Relaxed structures: P4/mmm FePt(100) on P63/mmc CuAlO2(10-10)

3 cells of FePt(100) on 1 of CuAlO2(10-10), with [010] along [1-210]; the film is strained by +3.9% and +1.5% in the plane and −3.0% along its normal. The learned potential PET-MAD placed the film on the substrate, for up to three pairs of terminations. DFT then relaxed up to 6 Å on each side of the interface, with the rest of the substrate held and the rest of the film rigid, and the same atoms of each slab alone.

The strained slab of P4/mmm FePt(100) alone (15 Fe and 15 Pt atoms), relaxed in r2SCAN+rVV10:
30
Lattice="2.8335 0 0 0 11.297 0 0 0 25.6" pbc="T T F"
Fe 0.008 2.825 7.024
Fe 0.008 6.59 7.024
Fe 0.008 10.356 7.024
Pt 1.425 0.942 8.003
Pt 1.425 4.707 8.003
Pt 1.425 8.473 8.003
Fe 0.008 2.825 9.441
Fe 0.008 6.59 9.441
Fe 0.008 10.356 9.441
Pt 1.425 0.942 10.76
Pt 1.425 4.707 10.76
Pt 1.425 8.473 10.76
Fe 0.008 2.825 12.139
Fe 0.008 6.59 12.139
Fe 0.008 10.356 12.139
Pt 1.425 0.942 13.461
Pt 1.425 4.707 13.461
Pt 1.425 8.473 13.461
Fe 0.008 2.825 14.784
Fe 0.008 6.59 14.784
Fe 0.008 10.356 14.784
Pt 1.425 0.942 16.107
Pt 1.425 4.707 16.107
Pt 1.425 8.473 16.107
Fe 0.008 2.825 17.43
Fe 0.008 6.59 17.43
Fe 0.008 10.356 17.43
Pt 1.425 0.942 18.753
Pt 1.425 4.707 18.753
Pt 1.425 8.473 18.753

The interface (16 Al, 16 Cu, 15 Fe, 32 O and 15 Pt atoms), relaxed in r2SCAN+rVV10:
94
Lattice="2.8335 0 0 0 11.297 0 0 0 46.08" pbc="T T F"
O 0 0.961 6.616
Cu 0 2.819 6.587
O 2.831 4.678 6.617
Al 1.416 0.203 7.434
Al 1.415 5.437 7.434
O 2.831 6.596 8.144
O 2.833 10.343 8.146
Cu 2.831 8.469 8.244
O 1.417 0.965 9.122
Cu 1.416 2.822 9.12
O 1.416 4.679 9.122
Al 2.833 5.67 9.88
Al 2.833 11.273 9.881
O 1.416 6.624 10.693
Cu 1.418 8.472 10.685
O 1.417 10.319 10.694
O 0 0.956 11.526
Cu 0.001 2.824 11.523
O 2.833 4.691 11.525
Al 1.417 0 12.343
Al 1.417 5.649 12.343
O 0 6.611 13.161
Cu 0 8.473 13.161
O 0 10.334 13.161
O 1.417 0.963 13.979
Cu 1.417 2.824 13.979
O 1.417 4.686 13.979
Al 0 0 14.797
Al 0 5.649 14.797
O 1.417 6.611 15.615
Cu 1.417 8.473 15.615
O 1.417 10.334 15.615
O 0 0.963 16.433
Cu 0 2.824 16.433
O 0 4.686 16.433
Al 1.417 0 17.25
Al 1.417 5.649 17.25
O 0 6.611 18.069
Cu 0 8.473 18.069
O 0 10.334 18.069
O 1.417 0.963 18.887
Cu 1.417 2.824 18.887
O 1.417 4.686 18.887
Al 0 0 19.704
Al 0 5.649 19.704
O 1.417 6.605 20.519
Cu 1.417 8.473 20.514
O 1.417 10.341 20.519
O 0 0.974 21.356
Cu 0 2.824 21.369
O 0 4.673 21.356
Al 1.417 0.021 22.162
Al 1.417 5.627 22.161
O 0 6.621 22.93
Cu 0 8.473 22.855
O 0 10.325 22.93
O 1.417 0.949 23.884
Cu 1.417 2.824 23.94
O 1.416 4.699 23.884
Al 2.833 5.805 24.592
Al 2.833 11.14 24.593
O 1.416 6.639 25.352
O 1.416 10.306 25.353
Cu 1.417 8.473 26.157
Pt 1.412 2.823 27.445
Pt 1.413 6.411 27.582
Pt 1.413 10.534 27.582
Fe 2.83 8.472 28.705
Fe 2.829 1.034 28.774
Fe 2.829 4.613 28.774
Pt 1.412 2.824 30.165
Pt 1.412 6.598 30.169
Pt 1.412 10.346 30.169
Fe 2.829 0.926 31.543
Fe 2.829 4.721 31.544
Fe 2.828 8.472 31.504
Pt 1.412 2.823 32.848
Pt 1.412 6.589 32.848
Pt 1.412 10.355 32.848
Fe 2.828 0.941 34.171
Fe 2.828 4.706 34.171
Fe 2.828 8.472 34.171
Pt 1.412 2.823 35.494
Pt 1.412 6.589 35.494
Pt 1.412 10.355 35.494
Fe 2.828 0.941 36.817
Fe 2.828 4.706 36.817
Fe 2.828 8.472 36.817
Pt 1.412 2.823 38.14
Pt 1.412 6.589 38.14
Pt 1.412 10.355 38.14
Fe 2.828 0.941 39.462
Fe 2.828 4.706 39.462
Fe 2.828 8.472 39.462

The strained slab of P4/mmm FePt(100) alone (15 Fe and 15 Pt atoms), relaxed in r2SCAN+rVV10:
30
Lattice="2.8335 0 0 0 11.297 0 0 0 25.6" pbc="T T F"
Pt 1.41 2.823 6.851
Pt 1.41 6.589 6.851
Pt 1.41 10.354 6.851
Fe 2.827 0.94 8.075
Fe 2.827 4.706 8.075
Fe 2.827 8.471 8.075
Pt 1.41 2.822 9.477
Pt 1.41 6.588 9.477
Pt 1.41 10.354 9.477
Fe 2.827 0.94 10.828
Fe 2.827 4.705 10.828
Fe 2.827 8.471 10.828
Pt 1.41 2.823 12.139
Pt 1.41 6.588 12.139
Pt 1.41 10.354 12.139
Fe 2.826 0.94 13.461
Fe 2.826 4.705 13.461
Fe 2.826 8.471 13.461
Pt 1.41 2.823 14.784
Pt 1.41 6.588 14.784
Pt 1.41 10.354 14.784
Fe 2.826 0.94 16.107
Fe 2.826 4.705 16.107
Fe 2.826 8.471 16.107
Pt 1.41 2.823 17.43
Pt 1.41 6.588 17.43
Pt 1.41 10.354 17.43
Fe 2.826 0.94 18.753
Fe 2.826 4.705 18.753
Fe 2.826 8.471 18.753
